Relaxed crystal structures

Li2Ni4In2C (P4/mmm), relaxed in r2SCAN:
{"group": "P4/mmm", "cell": {"a": 3.794, "c": 8.255}, "sites": [["Li", "2e", 0, 0.5, 0.5], ["Ni", "2f", 0, 0.5, 0], ["Ni", "2g", 0, 0, 0.2243], ["In", "2h", 0.5, 0.5, 0.2461], ["C", "1a", 0, 0, 0]]}

Lu2NiBC2 (P4/nmm), relaxed in r2SCAN:
{"group": "P4/nmm", "origin": 2, "cell": {"a": 3.46, "c": 12.524}, "sites": [["Ni", "2a", 0.75, 0.25, 0], ["B", "2c", 0.25, 0.25, 0.0905], ["C", "2c", 0.25, 0.25, 0.2087], ["Lu", "2c", 0.25, 0.25, 0.7909], ["Lu", "2c", 0.25, 0.25, 0.4032], ["C", "2c", 0.25, 0.25, 0.6019]]}

Y6NiC3 (P-3m1), relaxed in r2SCAN:
{"group": "P-3m1", "cell": {"a": 3.633, "c": 38.329}, "sites": [["Ni", "2d", "1/3", "2/3", 0.0076], ["Y", "2d", "2/3", "1/3", 0.0645], ["C", "2d", "1/3", "2/3", 0.1012], ["Y", "2c", 0, 0, 0.1347], ["Y", "2d", "1/3", "2/3", 0.2252], ["C", "2c", 0, 0, 0.2602], ["Y", "2d", "2/3", "1/3", 0.2951], ["Y", "2c", 0, 0, 0.3851], ["C", "2d", "2/3", "1/3", 0.42], ["Y", "2d", "1/3", "2/3", 0.455]]}

Y2Ni2C (P63/mmc), relaxed in r2SCAN:
{"group": "P6_3/mmc", "cell": {"a": 3.749, "c": 13.931}, "sites": [["C", "2a", 0, 0, 0], ["Y", "4f", "1/3", "2/3", 0.0964], ["Ni", "2b", 0, 0, 0.25], ["Ni", "2d", "1/3", "2/3", 0.75]]}

Ca8NiC (P-3m1), relaxed in r2SCAN:
{"group": "P-3m1", "cell": {"a": 3.886, "c": 52.704}, "sites": [["Ni", "2d", "1/3", "2/3", 0.0001], ["Ca", "2c", 0, 0, 0.0363], ["Ca", "2d", "1/3", "2/3", 0.1012], ["Ca", "2d", "2/3", "1/3", 0.1631], ["Ca", "2c", 0, 0, 0.2251], ["Ca", "2d", "1/3", "2/3", 0.292], ["C", "2c", 0, 0, 0.3163], ["Ca", "2d", "2/3", "1/3", 0.3406], ["Ca", "2c", 0, 0, 0.4075], ["Ca", "2d", "1/3", "2/3", 0.4691]]}

Ca2Ni (P-3m1), relaxed in r2SCAN:
{"group": "P-3m1", "cell": {"a": 3.928, "c": 13.846}, "sites": [["Ni", "2d", "1/3", "2/3", 0.0006], ["Ca", "2c", 0, 0, 0.1371], ["Ca", "2d", "1/3", "2/3", 0.3835]]}

Sr6La2NiC (P-3m1), no spin, relaxed in r2SCAN:
{"group": "P-3m1", "cell": {"a": 4.085, "c": 56.795}, "sites": [["Ni", "2d", "1/3", "2/3", 0.0002], ["La", "2c", 0, 0, 0.0354], ["C", "2d", "2/3", "1/3", 0.0654], ["La", "2d", "1/3", "2/3", 0.0856], ["Sr", "2d", "2/3", "1/3", 0.1528], ["Sr", "2c", 0, 0, 0.2164], ["Sr", "2d", "1/3", "2/3", 0.2797], ["Sr", "2d", "2/3", "1/3", 0.3426], ["Sr", "2c", 0, 0, 0.4056], ["Sr", "2d", "1/3", "2/3", 0.4685]]}

Ba6La2NiC (P-3m1), no spin, relaxed in r2SCAN:
{"group": "P-3m1", "cell": {"a": 4.177, "c": 58.437}, "sites": [["Ni", "2d", "1/3", "2/3", 0.0003], ["La", "2c", 0, 0, 0.0333], ["C", "2d", "2/3", "1/3", 0.0628], ["La", "2d", "1/3", "2/3", 0.081], ["Ba", "2d", "2/3", "1/3", 0.1448], ["Ba", "2c", 0, 0, 0.2098], ["Ba", "2d", "1/3", "2/3", 0.2744], ["Ba", "2d", "2/3", "1/3", 0.3388], ["Ba", "2c", 0, 0, 0.4033], ["Ba", "2d", "1/3", "2/3", 0.4678]]}

Sr6La2NiC (P-3m1), relaxed in r2SCAN:
{"group": "P-3m1", "cell": {"a": 4.113, "c": 56.092}, "sites": [["Ni", "2d", "1/3", "2/3", 0.0003], ["La", "2c", 0, 0, 0.0357], ["C", "2d", "2/3", "1/3", 0.0661], ["La", "2d", "1/3", "2/3", 0.0862], ["Sr", "2d", "2/3", "1/3", 0.1513], ["Sr", "2d", "1/3", "2/3", 0.2145], ["Sr", "2d", "2/3", "1/3", 0.2788], ["Sr", "2d", "1/3", "2/3", 0.3417], ["Sr", "2d", "2/3", "1/3", 0.4054], ["Sr", "2d", "1/3", "2/3", 0.4685]]}
